Relaxed structures from a DFT study of an adlayer of AlF on Rh(111)

They can include metastable forms and reference structures, such as a clean host or a free molecule. Learned potentials proposed many of the starting structures, and made any amorphous part.

A slab (Al8F8Rh64), relaxed in rev-vdW-DF2 with the first 32 atoms held:
80
Lattice="10.7803 0 0 -5.3901 9.336 0 0 0 22.5" pbc="T T F"
Rh 0 1.556 6
Rh 2.695 1.556 6
Rh 5.39 1.556 6
Rh 8.085 1.556 6
Rh -1.347 3.89 6
Rh 1.347 3.89 6
Rh 4.043 3.89 6
Rh 6.738 3.89 6
Rh -2.695 6.224 6
Rh 0 6.224 6
Rh 2.695 6.224 6
Rh 5.39 6.224 6
Rh -4.043 8.558 6
Rh -1.348 8.558 6
Rh 1.348 8.558 6
Rh 4.043 8.558 6
Rh 1.347 0.778 8.2
Rh 4.043 0.778 8.2
Rh 6.738 0.778 8.2
Rh 9.433 0.778 8.2
Rh 0 3.112 8.2
Rh 2.695 3.112 8.2
Rh 5.39 3.112 8.2
Rh 8.085 3.112 8.2
Rh -1.347 5.446 8.2
Rh 1.347 5.446 8.2
Rh 4.043 5.446 8.2
Rh 6.738 5.446 8.2
Rh -2.695 7.78 8.2
Rh 0 7.78 8.2
Rh 2.695 7.78 8.2
Rh 5.39 7.78 8.2
Rh -1.333 2.342 10.348
Rh 2.691 -0.001 10.368
Rh 5.392 -0.001 10.394
Rh 1.345 2.337 10.365
Rh 4.042 2.327 10.391
Rh 6.73 2.329 10.385
Rh -0.001 4.673 10.374
Rh 2.697 4.658 10.375
Rh 5.381 4.657 10.371
Rh 8.082 4.667 10.373
Rh -1.354 7.006 10.362
Rh 1.34 7.005 10.362
Rh 4.044 7.017 10.393
Rh 6.726 7.015 10.397
Rh 2.677 9.335 10.373
Rh 5.388 9.328 10.404
Rh 8.115 1.613 12.523
Rh -1.367 3.898 12.539
Rh 6.727 3.897 12.548
Rh -0.018 1.614 12.587
Rh 2.67 1.56 12.575
Rh 1.336 3.906 12.617
Rh 4.046 3.888 12.558
Rh -2.67 6.195 12.601
Rh -0.012 6.23 12.613
Rh 2.647 6.204 12.563
Rh 5.364 6.173 12.622
Rh 1.324 8.542 12.604
Rh -1.374 8.56 12.566
Rh 5.397 1.577 12.741
Rh -4.038 8.572 12.664
Rh 3.971 8.587 12.661
Al 10.706 0.051 14.514
Al 3.962 0.824 14.539
Al 7.013 0.825 14.47
Al 3.936 6.935 14.516
Al 6.712 6.896 14.509
Al 1.546 2.477 14.664
Al 1.334 5.492 14.672
Al -1.175 7.174 14.661
F 0.486 1.319 15.708
F 3.017 1.851 15.698
F 1.345 3.959 15.729
F 0.04 6.314 15.73
F 2.731 6.253 15.711
F -2.692 6.769 15.71
F -1.094 8.782 15.681
F 7.236 0.711 16.121

A slab (Al9F9Rh64), relaxed in rev-vdW-DF2 with the first 32 atoms held:
82
Lattice="10.7803 0 0 -5.3901 9.336 0 0 0 22.5" pbc="T T F"
Rh 0 1.556 6
Rh 2.695 1.556 6
Rh 5.39 1.556 6
Rh 8.085 1.556 6
Rh -1.347 3.89 6
Rh 1.347 3.89 6
Rh 4.043 3.89 6
Rh 6.738 3.89 6
Rh -2.695 6.224 6
Rh 0 6.224 6
Rh 2.695 6.224 6
Rh 5.39 6.224 6
Rh -4.043 8.558 6
Rh -1.348 8.558 6
Rh 1.348 8.558 6
Rh 4.043 8.558 6
Rh 1.347 0.778 8.2
Rh 4.043 0.778 8.2
Rh 6.738 0.778 8.2
Rh 9.433 0.778 8.2
Rh 0 3.112 8.2
Rh 2.695 3.112 8.2
Rh 5.39 3.112 8.2
Rh 8.085 3.112 8.2
Rh -1.347 5.446 8.2
Rh 1.347 5.446 8.2
Rh 4.043 5.446 8.2
Rh 6.738 5.446 8.2
Rh -2.695 7.78 8.2
Rh 0 7.78 8.2
Rh 2.695 7.78 8.2
Rh 5.39 7.78 8.2
Rh 5.383 9.312 10.349
Rh 2.686 0 10.363
Rh 5.4 0.011 10.393
Rh 8.066 0.011 10.408
Rh -1.351 2.344 10.384
Rh 1.344 2.346 10.361
Rh 4.05 2.346 10.412
Rh 6.74 2.324 10.393
Rh -0.004 4.67 10.367
Rh 2.694 4.666 10.434
Rh 5.38 4.663 10.356
Rh 8.071 4.679 10.367
Rh -4.034 6.997 10.39
Rh -1.363 6.993 10.366
Rh 1.358 7.007 10.393
Rh 4.021 7.01 10.382
Rh 0.059 1.491 12.5
Rh 6.72 3.91 12.532
Rh -1.378 3.975 12.534
Rh -0.011 6.233 12.542
Rh 5.387 6.22 12.533
Rh -1.37 8.56 12.527
Rh 2.666 1.552 12.603
Rh -4.053 8.566 12.556
Rh 1.31 8.553 12.62
Rh 4.067 8.573 12.62
Rh 5.368 1.552 12.74
Rh 1.269 3.862 12.717
Rh 4.052 3.905 12.662
Rh 2.671 6.229 12.742
Rh 8.146 1.601 12.77
Rh -2.724 6.235 12.876
Al -0.83 2.592 14.392
Al 3.935 0.639 14.525
Al 4.18 6.997 14.517
Al -1.169 7.114 14.542
Al 6.683 2.434 14.562
Al 2.711 3.15 14.557
Al 6.516 5.329 14.557
Al 1.222 5.5 14.567
Al 2.575 9.289 14.558
F 6.622 3.856 15.736
F 5.347 6.225 15.73
F 0.032 6.276 15.739
F -1.358 8.572 15.723
F 7.131 1.078 15.8
F 3.356 1.914 15.774
F 2.113 4.4 15.803
F 3.334 8.118 15.771
F -0.743 2.644 16.064

A slab (Al9F9Rh64), relaxed in rev-vdW-DF2 with the first 32 atoms held:
82
Lattice="10.7803 0 0 -5.3901 9.336 0 0 0 22.5" pbc="T T F"
Rh 0 1.556 6
Rh 2.695 1.556 6
Rh 5.39 1.556 6
Rh 8.085 1.556 6
Rh -1.347 3.89 6
Rh 1.347 3.89 6
Rh 4.043 3.89 6
Rh 6.738 3.89 6
Rh -2.695 6.224 6
Rh 0 6.224 6
Rh 2.695 6.224 6
Rh 5.39 6.224 6
Rh -4.043 8.558 6
Rh -1.348 8.558 6
Rh 1.348 8.558 6
Rh 4.043 8.558 6
Rh 1.347 0.778 8.2
Rh 4.043 0.778 8.2
Rh 6.738 0.778 8.2
Rh 9.433 0.778 8.2
Rh 0 3.112 8.2
Rh 2.695 3.112 8.2
Rh 5.39 3.112 8.2
Rh 8.085 3.112 8.2
Rh -1.347 5.446 8.2
Rh 1.347 5.446 8.2
Rh 4.043 5.446 8.2
Rh 6.738 5.446 8.2
Rh -2.695 7.78 8.2
Rh 0 7.78 8.2
Rh 2.695 7.78 8.2
Rh 5.39 7.78 8.2
Rh -1.335 2.34 10.349
Rh -2.687 4.68 10.349
Rh 2.693 0.002 10.376
Rh 5.389 0.013 10.402
Rh 8.065 0.002 10.376
Rh 1.351 2.334 10.366
Rh 4.047 2.329 10.401
Rh 6.725 2.328 10.389
Rh 0.001 4.674 10.372
Rh 2.69 4.666 10.356
Rh 5.378 4.654 10.381
Rh -1.355 7.01 10.368
Rh 1.342 7.004 10.358
Rh 4.048 7.01 10.4
Rh 6.721 7.011 10.408
Rh 5.387 9.324 10.406
Rh 8.118 1.608 12.534
Rh -1.361 3.896 12.531
Rh 6.794 3.902 12.527
Rh -0.016 1.604 12.583
Rh 2.672 1.555 12.588
Rh 1.326 3.898 12.618
Rh 3.982 3.887 12.571
Rh -2.666 6.202 12.6
Rh -0.012 6.227 12.616
Rh 2.634 6.202 12.557
Rh 1.308 8.533 12.579
Rh -1.368 8.565 12.579
Rh 5.36 6.158 12.681
Rh -4.04 8.571 12.677
Rh 3.961 8.579 12.678
Rh 5.425 1.588 12.961
Al 10.685 0.045 14.524
Al 7.156 0.619 14.491
Al 5.439 3.602 14.479
Al 3.903 6.934 14.527
Al 6.72 6.918 14.527
Al 3.899 0.714 14.591
Al 1.521 2.448 14.669
Al 1.334 5.453 14.676
Al -1.179 7.11 14.667
F 0.406 1.332 15.708
F 2.929 1.728 15.734
F 1.368 3.926 15.736
F 0.025 6.24 15.735
F 2.707 6.246 15.714
F -2.701 6.713 15.718
F -1.096 8.694 15.724
F 7.468 0.442 16.122
F 5.439 3.958 16.111

A slab (Al9F9Rh64), relaxed in rev-vdW-DF2 with the first 32 atoms held:
82
Lattice="10.7803 0 0 -5.3901 9.336 0 0 0 22.5" pbc="T T F"
Rh 0 1.556 6
Rh 2.695 1.556 6
Rh 5.39 1.556 6
Rh 8.085 1.556 6
Rh -1.347 3.89 6
Rh 1.347 3.89 6
Rh 4.043 3.89 6
Rh 6.738 3.89 6
Rh -2.695 6.224 6
Rh 0 6.224 6
Rh 2.695 6.224 6
Rh 5.39 6.224 6
Rh -4.043 8.558 6
Rh -1.348 8.558 6
Rh 1.348 8.558 6
Rh 4.043 8.558 6
Rh 1.347 0.778 8.2
Rh 4.043 0.778 8.2
Rh 6.738 0.778 8.2
Rh 9.433 0.778 8.2
Rh 0 3.112 8.2
Rh 2.695 3.112 8.2
Rh 5.39 3.112 8.2
Rh 8.085 3.112 8.2
Rh -1.347 5.446 8.2
Rh 1.347 5.446 8.2
Rh 4.043 5.446 8.2
Rh 6.738 5.446 8.2
Rh -2.695 7.78 8.2
Rh 0 7.78 8.2
Rh 2.695 7.78 8.2
Rh 5.39 7.78 8.2
Rh 1.349 2.345 10.343
Rh -1.344 7.005 10.345
Rh 5.401 0.015 10.412
Rh -1.347 2.341 10.362
Rh 4.055 2.337 10.409
Rh 6.725 2.331 10.396
Rh -2.692 4.671 10.363
Rh -0.008 4.666 10.367
Rh 2.7 4.665 10.353
Rh 5.38 4.675 10.415
Rh 1.347 7.011 10.352
Rh 4.043 7.01 10.39
Rh 6.722 7.009 10.396
Rh -2.705 9.334 10.376
Rh 2.692 9.329 10.414
Rh 5.388 9.324 10.393
Rh 0.008 1.585 12.546
Rh 2.641 6.205 12.525
Rh 2.649 1.569 12.563
Rh 8.097 1.591 12.599
Rh -1.364 3.89 12.566
Rh 1.322 3.906 12.586
Rh 3.974 3.905 12.601
Rh 6.77 3.893 12.593
Rh -2.669 6.228 12.556
Rh -0.006 6.217 12.579
Rh -1.37 8.535 12.552
Rh 1.317 8.513 12.614
Rh -4.048 8.565 12.584
Rh 4.041 8.591 12.744
Rh 5.411 6.215 12.751
Rh 5.339 1.538 12.966
Al 3.649 0.563 14.549
Al 6.926 0.622 14.499
Al 9.611 0.933 14.539
Al 5.326 3.387 14.489
Al 6.951 5.547 14.544
Al 3.885 6.922 14.457
Al 1.357 2.412 14.62
Al 1.366 5.467 14.63
Al -1.283 6.983 14.616
F 2.615 1.512 15.726
F -0.009 1.65 15.726
F 1.411 3.935 15.684
F -2.627 6.187 15.732
F 0.059 6.265 15.682
F 2.758 6.272 15.728
F -1.43 8.523 15.717
F 8.199 0.737 15.818
F 6.075 4.417 15.813

A slab (Al10F10Rh64), relaxed in rev-vdW-DF2 with the first 32 atoms held:
84
Lattice="10.7803 0 0 -5.3901 9.336 0 0 0 22.5" pbc="T T F"
Rh 0 1.556 6
Rh 2.695 1.556 6
Rh 5.39 1.556 6
Rh 8.085 1.556 6
Rh -1.347 3.89 6
Rh 1.347 3.89 6
Rh 4.043 3.89 6
Rh 6.738 3.89 6
Rh -2.695 6.224 6
Rh 0 6.224 6
Rh 2.695 6.224 6
Rh 5.39 6.224 6
Rh -4.043 8.558 6
Rh -1.348 8.558 6
Rh 1.348 8.558 6
Rh 4.043 8.558 6
Rh 1.347 0.778 8.2
Rh 4.043 0.778 8.2
Rh 6.738 0.778 8.2
Rh 9.433 0.778 8.2
Rh 0 3.112 8.2
Rh 2.695 3.112 8.2
Rh 5.39 3.112 8.2
Rh 8.085 3.112 8.2
Rh -1.347 5.446 8.2
Rh 1.347 5.446 8.2
Rh 4.043 5.446 8.2
Rh 6.738 5.446 8.2
Rh -2.695 7.78 8.2
Rh 0 7.78 8.2
Rh 2.695 7.78 8.2
Rh 5.39 7.78 8.2
Rh 1.349 2.344 10.348
Rh 5.398 0.017 10.405
Rh -1.351 2.343 10.375
Rh 4.054 2.337 10.405
Rh 6.736 2.322 10.405
Rh -2.696 4.688 10.391
Rh -0.015 4.663 10.354
Rh 2.687 4.663 10.359
Rh 5.382 4.67 10.373
Rh -4.04 6.999 10.425
Rh -1.367 6.991 10.391
Rh 1.343 7.004 10.352
Rh 4.05 7.017 10.396
Rh -2.692 9.333 10.357
Rh 2.687 9.335 10.404
Rh 5.384 9.322 10.378
Rh 0.03 1.56 12.527
Rh 6.722 3.887 12.518
Rh 0.022 6.203 12.537
Rh 2.649 6.211 12.547
Rh -1.352 8.577 12.533
Rh 2.674 1.57 12.586
Rh -1.341 3.9 12.616
Rh 1.318 3.903 12.617
Rh 3.973 3.908 12.587
Rh 1.322 8.518 12.61
Rh -4.048 8.638 12.574
Rh 8.09 1.567 12.661
Rh 5.337 6.198 12.665
Rh 4.034 8.602 12.688
Rh 5.381 1.556 13.002
Rh -2.681 6.243 12.988
Al -1.225 2.189 14.502
Al 5.322 3.532 14.467
Al 3.83 7.031 14.52
Al -0.96 7.155 14.533
Al 6.515 7.291 14.489
Al 7.04 0.531 14.554
Al 3.764 0.597 14.573
Al 7.909 4.445 14.579
Al 1.429 5.448 14.643
Al 1.615 2.459 14.653
F 0.145 1.894 15.658
F 8.805 3.37 15.75
F 1.68 3.978 15.724
F 0.072 6.201 15.708
F 2.693 6.37 15.74
F 2.774 1.517 15.801
F 6.379 4.208 15.776
F 5.237 7.312 15.79
F -1.29 8.525 15.751
F 7.253 0.397 16.214

A slab (Al10F10Rh64), relaxed in rev-vdW-DF2 with the first 32 atoms held:
84
Lattice="10.7803 0 0 -5.3901 9.336 0 0 0 22.5" pbc="T T F"
Rh 0 1.556 6
Rh 2.695 1.556 6
Rh 5.39 1.556 6
Rh 8.085 1.556 6
Rh -1.347 3.89 6
Rh 1.347 3.89 6
Rh 4.043 3.89 6
Rh 6.738 3.89 6
Rh -2.695 6.224 6
Rh 0 6.224 6
Rh 2.695 6.224 6
Rh 5.39 6.224 6
Rh -4.043 8.558 6
Rh -1.348 8.558 6
Rh 1.348 8.558 6
Rh 4.043 8.558 6
Rh 1.347 0.778 8.2
Rh 4.043 0.778 8.2
Rh 6.738 0.778 8.2
Rh 9.433 0.778 8.2
Rh 0 3.112 8.2
Rh 2.695 3.112 8.2
Rh 5.39 3.112 8.2
Rh 8.085 3.112 8.2
Rh -1.347 5.446 8.2
Rh 1.347 5.446 8.2
Rh 4.043 5.446 8.2
Rh 6.738 5.446 8.2
Rh -2.695 7.78 8.2
Rh 0 7.78 8.2
Rh 2.695 7.78 8.2
Rh 5.39 7.78 8.2
Rh -2.681 4.66 10.341
Rh 2.693 0.01 10.399
Rh 5.378 0.007 10.394
Rh -1.344 2.331 10.364
Rh 1.34 2.338 10.396
Rh 4.033 2.33 10.399
Rh 6.73 2.317 10.355
Rh 0.004 4.666 10.364
Rh 2.705 4.671 10.405
Rh 5.371 4.681 10.373
Rh -1.337 7.017 10.355
Rh 1.352 7.007 10.38
Rh 4.022 7.014 10.437
Rh 6.717 7.013 10.373
Rh 2.693 9.329 10.38
Rh 5.393 9.326 10.405
Rh 6.755 3.905 12.499
Rh -2.699 6.201 12.499
Rh -0.046 1.574 12.618
Rh 8.082 1.604 12.57
Rh -1.346 3.889 12.556
Rh 1.309 3.921 12.617
Rh 4.072 3.877 12.59
Rh -0.043 6.202 12.57
Rh -4.017 8.539 12.59
Rh 1.305 8.583 12.575
Rh 2.668 1.572 12.696
Rh 5.378 1.57 12.684
Rh 5.428 6.202 12.678
Rh -1.365 8.561 12.684
Rh 2.671 6.227 12.793
Rh 4.028 8.577 12.793
Al 7.894 0.134 14.507
Al 4.014 0.794 14.536
Al 1.219 2.408 14.528
Al 6.649 2.577 14.498
Al 2.862 4.541 14.548
Al 6.868 5.371 14.482
Al -1.602 6.957 14.498
Al 1.136 7.1 14.507
Al -5.196 9.255 14.548
Al 4.265 6.874 14.632
F 7.361 1.403 15.74
F 6.603 3.984 15.7
F -2.844 6.293 15.7
F -0.23 6.927 15.74
F 0.682 1.167 15.801
F 2.026 3.494 15.801
F 3.75 5.571 15.843
F 5.136 7.971 15.843
F 2.129 8.107 15.759
F 4.033 0.784 16.214

A slab (Al10F10Rh64), relaxed in rev-vdW-DF2 with the first 32 atoms held:
84
Lattice="10.7803 0 0 -5.3901 9.336 0 0 0 22.5" pbc="T T F"
Rh 0 1.556 6
Rh 2.695 1.556 6
Rh 5.39 1.556 6
Rh 8.085 1.556 6
Rh -1.347 3.89 6
Rh 1.347 3.89 6
Rh 4.043 3.89 6
Rh 6.738 3.89 6
Rh -2.695 6.224 6
Rh 0 6.224 6
Rh 2.695 6.224 6
Rh 5.39 6.224 6
Rh -4.043 8.558 6
Rh -1.348 8.558 6
Rh 1.348 8.558 6
Rh 4.043 8.558 6
Rh 1.347 0.778 8.2
Rh 4.043 0.778 8.2
Rh 6.738 0.778 8.2
Rh 9.433 0.778 8.2
Rh 0 3.112 8.2
Rh 2.695 3.112 8.2
Rh 5.39 3.112 8.2
Rh 8.085 3.112 8.2
Rh -1.347 5.446 8.2
Rh 1.347 5.446 8.2
Rh 4.043 5.446 8.2
Rh 6.738 5.446 8.2
Rh -2.695 7.78 8.2
Rh 0 7.78 8.2
Rh 2.695 7.78 8.2
Rh 5.39 7.78 8.2
Rh 2.697 4.665 10.335
Rh -0.003 0.005 10.416
Rh -1.342 2.336 10.402
Rh 1.337 2.328 10.392
Rh 4.042 2.32 10.362
Rh 6.73 2.338 10.361
Rh -0.007 4.665 10.397
Rh 5.39 4.678 10.381
Rh 8.077 4.676 10.38
Rh -1.354 7.005 10.382
Rh 1.329 7.018 10.359
Rh 4.057 7.005 10.373
Rh 6.732 7.006 10.432
Rh -2.707 9.333 10.378
Rh 0 9.332 10.366
Rh 2.7 9.332 10.379
Rh 4.037 3.866 12.544
Rh 2.677 6.227 12.478
Rh 2.693 1.578 12.598
Rh 5.39 1.555 12.591
Rh 8.054 1.566 12.581
Rh -1.381 3.897 12.607
Rh 1.388 3.892 12.574
Rh 6.721 3.885 12.59
Rh 0.014 6.187 12.647
Rh 4.016 8.547 12.629
Rh -1.333 8.586 12.572
Rh 1.332 8.621 12.609
Rh -2.706 6.208 12.656
Rh -4.063 8.566 12.682
Rh -0.014 1.572 12.793
Rh 5.318 6.178 12.841
Al 1.487 7.084 14.437
Al 2.692 0.028 14.518
Al 0.089 3.372 14.496
Al 3.573 5.268 14.489
Al -1.296 6.996 14.476
Al 9.254 0.72 14.558
Al 4.036 2.468 14.624
Al 6.913 5.382 14.591
Al 5.495 7.809 14.62
Al 7.043 2.504 14.652
F 5.555 2.133 15.629
F 3.083 1.324 15.737
F 3.702 3.951 15.729
F 2.604 6.336 15.707
F 8.179 1.531 15.782
F 7.259 4.059 15.758
F -2.037 8.08 15.755
F 4.68 8.927 15.822
F 6.301 6.653 15.851
F 0.085 3.573 16.157

A slab (Al10F10Rh64), relaxed in rev-vdW-DF2 with the first 32 atoms held:
84
Lattice="10.7803 0 0 -5.3901 9.336 0 0 0 22.5" pbc="T T F"
Rh 0 1.556 6
Rh 2.695 1.556 6
Rh 5.39 1.556 6
Rh 8.085 1.556 6
Rh -1.347 3.89 6
Rh 1.347 3.89 6
Rh 4.043 3.89 6
Rh 6.738 3.89 6
Rh -2.695 6.224 6
Rh 0 6.224 6
Rh 2.695 6.224 6
Rh 5.39 6.224 6
Rh -4.043 8.558 6
Rh -1.348 8.558 6
Rh 1.348 8.558 6
Rh 4.043 8.558 6
Rh 1.347 0.778 8.2
Rh 4.043 0.778 8.2
Rh 6.738 0.778 8.2
Rh 9.433 0.778 8.2
Rh 0 3.112 8.2
Rh 2.695 3.112 8.2
Rh 5.39 3.112 8.2
Rh 8.085 3.112 8.2
Rh -1.347 5.446 8.2
Rh 1.347 5.446 8.2
Rh 4.043 5.446 8.2
Rh 6.738 5.446 8.2
Rh -2.695 7.78 8.2
Rh 0 7.78 8.2
Rh 2.695 7.78 8.2
Rh 5.39 7.78 8.2
Rh 6.731 2.329 10.337
Rh 2.693 0.008 10.4
Rh -1.337 2.336 10.351
Rh 1.339 2.342 10.391
Rh 4.029 2.336 10.392
Rh 0.004 4.67 10.364
Rh 2.708 4.674 10.41
Rh 5.375 4.678 10.39
Rh 8.088 4.658 10.354
Rh -1.339 7.017 10.367
Rh 1.352 7.004 10.379
Rh 4.024 7.012 10.44
Rh 6.719 7.007 10.375
Rh -0.016 9.334 10.378
Rh 2.698 9.331 10.37
Rh 5.395 9.326 10.404
Rh 8.08 1.615 12.509
Rh -2.7 6.198 12.512
Rh -0.051 1.579 12.624
Rh 5.401 1.558 12.581
Rh -1.347 3.888 12.552
Rh 1.31 3.926 12.613
Rh 4.081 3.867 12.629
Rh 6.76 3.867 12.581
Rh -0.041 6.206 12.584
Rh -4.022 8.535 12.586
Rh 1.312 8.592 12.557
Rh 2.656 1.572 12.673
Rh 5.432 6.199 12.682
Rh -1.362 8.565 12.723
Rh 2.67 6.235 12.795
Rh 4.026 8.583 12.791
Al 7.885 0.225 14.471
Al 4.017 0.882 14.476
Al 1.216 2.418 14.521
Al 6.869 5.369 14.503
Al -1.589 6.943 14.515
Al 1.144 7.157 14.505
Al -5.2 9.265 14.542
Al 2.838 4.569 14.555
Al 4.263 6.887 14.626
Al 6.218 2.624 14.658
F 7.39 1.543 15.636
F -2.821 6.274 15.724
F 2.085 8.228 15.747
F 0.706 1.165 15.809
F 4.826 1.846 15.785
F 2.009 3.507 15.809
F 6.427 4.089 15.773
F -0.208 6.941 15.759
F 5.129 7.986 15.844
F 3.712 5.612 15.855

A slab (Al12F12Rh64), relaxed in rev-vdW-DF2 with the first 32 atoms held:
88
Lattice="10.7803 0 0 -5.3901 9.336 0 0 0 22.5" pbc="T T F"
Rh 0 1.556 6
Rh 2.695 1.556 6
Rh 5.39 1.556 6
Rh 8.085 1.556 6
Rh -1.347 3.89 6
Rh 1.347 3.89 6
Rh 4.043 3.89 6
Rh 6.738 3.89 6
Rh -2.695 6.224 6
Rh 0 6.224 6
Rh 2.695 6.224 6
Rh 5.39 6.224 6
Rh -4.043 8.558 6
Rh -1.348 8.558 6
Rh 1.348 8.558 6
Rh 4.043 8.558 6
Rh 1.347 0.778 8.2
Rh 4.043 0.778 8.2
Rh 6.738 0.778 8.2
Rh 9.433 0.778 8.2
Rh 0 3.112 8.2
Rh 2.695 3.112 8.2
Rh 5.39 3.112 8.2
Rh 8.085 3.112 8.2
Rh -1.347 5.446 8.2
Rh 1.347 5.446 8.2
Rh 4.043 5.446 8.2
Rh 6.738 5.446 8.2
Rh -2.695 7.78 8.2
Rh 0 7.78 8.2
Rh 2.695 7.78 8.2
Rh 5.39 7.78 8.2
Rh 5.386 0.004 10.344
Rh -1.345 7.013 10.335
Rh 2.689 0.005 10.404
Rh 10.774 0.006 10.418
Rh -1.337 2.322 10.365
Rh 1.339 2.34 10.414
Rh 4.035 2.34 10.407
Rh 6.731 2.338 10.357
Rh -2.695 4.669 10.353
Rh 0.01 4.659 10.362
Rh 2.686 4.671 10.437
Rh 5.375 4.671 10.39
Rh -4.049 7.013 10.387
Rh 1.357 6.994 10.358
Rh 4.021 7.009 10.399
Rh 2.705 9.331 10.356
Rh -0.044 6.232 12.52
Rh 1.321 8.579 12.508
Rh 5.409 1.542 12.613
Rh 8.063 1.589 12.563
Rh -1.388 3.874 12.553
Rh 6.756 3.897 12.628
Rh -2.67 6.222 12.564
Rh 5.375 6.231 12.591
Rh -1.31 8.546 12.619
Rh 2.707 1.549 12.674
Rh -0.028 1.569 12.689
Rh 4.078 3.871 12.72
Rh -4.016 8.545 12.717
Rh 1.316 3.905 12.788
Rh 2.66 6.236 12.799
Rh 4.025 8.571 12.755
Al 6.74 5.526 14.418
Al 7.875 0.131 14.46
Al 4.077 0.754 14.529
Al -0.311 4.796 14.477
Al 0.99 7.197 14.462
Al -2.571 7.721 14.528
Al 1.443 2.269 14.589
Al 5.568 2.992 14.571
Al 2.855 4.571 14.64
Al 4.206 6.901 14.603
Al -5.293 9.292 14.601
Al 8.514 2.801 14.65
F 8.646 1.216 15.731
F 0.318 6.027 15.75
F 1.674 8.368 15.741
F 4.713 1.891 15.824
F 7.009 3.112 15.769
F -1.161 3.795 15.784
F -3.253 6.505 15.788
F -1.931 8.878 15.815
F 0.808 1.096 15.867
F 2.218 3.369 15.895
F 3.594 5.709 15.91
F 4.942 8.044 15.875

A slab (Al12F12Rh64), relaxed in rev-vdW-DF2 with the first 32 atoms held:
88
Lattice="10.7803 0 0 -5.3901 9.336 0 0 0 22.5" pbc="T T F"
Rh 0 1.556 6
Rh 2.695 1.556 6
Rh 5.39 1.556 6
Rh 8.085 1.556 6
Rh -1.347 3.89 6
Rh 1.347 3.89 6
Rh 4.043 3.89 6
Rh 6.738 3.89 6
Rh -2.695 6.224 6
Rh 0 6.224 6
Rh 2.695 6.224 6
Rh 5.39 6.224 6
Rh -4.043 8.558 6
Rh -1.348 8.558 6
Rh 1.348 8.558 6
Rh 4.043 8.558 6
Rh 1.347 0.778 8.2
Rh 4.043 0.778 8.2
Rh 6.738 0.778 8.2
Rh 9.433 0.778 8.2
Rh 0 3.112 8.2
Rh 2.695 3.112 8.2
Rh 5.39 3.112 8.2
Rh 8.085 3.112 8.2
Rh -1.347 5.446 8.2
Rh 1.347 5.446 8.2
Rh 4.043 5.446 8.2
Rh 6.738 5.446 8.2
Rh -2.695 7.78 8.2
Rh 0 7.78 8.2
Rh 2.695 7.78 8.2
Rh 5.39 7.78 8.2
Rh 5.38 0.006 10.343
Rh -1.331 2.324 10.349
Rh 6.727 2.34 10.343
Rh 0.016 4.659 10.349
Rh 8.075 4.674 10.343
Rh -1.358 7.008 10.343
Rh 1.364 6.993 10.349
Rh 2.711 9.327 10.349
Rh 2.683 0.007 10.408
Rh 10.771 0.006 10.429
Rh 1.338 2.34 10.43
Rh 4.03 2.341 10.408
Rh 2.685 4.674 10.429
Rh 5.378 4.675 10.408
Rh 4.033 7.008 10.43
Rh 6.726 7.009 10.408
Rh 8.056 1.573 12.496
Rh -1.377 3.907 12.496
Rh -0.029 6.241 12.496
Rh 1.319 8.575 12.496
Rh 5.42 1.539 12.611
Rh 6.768 3.873 12.613
Rh -2.665 6.207 12.612
Rh -1.318 8.541 12.614
Rh 2.72 1.542 12.699
Rh 4.067 3.875 12.699
Rh 5.415 6.21 12.699
Rh -4.017 8.543 12.698
Rh -0.026 1.571 12.793
Rh 1.322 3.905 12.794
Rh 2.67 6.239 12.793
Rh 4.017 8.573 12.793
Al 7.745 0.196 14.45
Al 9.091 2.531 14.45
Al -0.342 4.865 14.449
Al 1.005 7.2 14.45
Al 4.135 0.724 14.534
Al 5.484 3.058 14.533
Al 6.831 5.392 14.535
Al -2.601 7.726 14.534
Al 1.492 2.25 14.629
Al 2.839 4.585 14.628
Al 4.187 6.918 14.629
Al -5.245 9.253 14.628
F 8.363 1.396 15.743
F -1.068 3.729 15.742
F 0.279 6.062 15.742
F 1.626 8.397 15.743
F 4.848 1.87 15.813
F 6.191 4.204 15.815
F -3.239 6.538 15.814
F -1.894 8.873 15.815
F 0.892 1.041 15.91
F 2.242 3.374 15.909
F 3.589 5.708 15.91
F 4.935 8.044 15.909
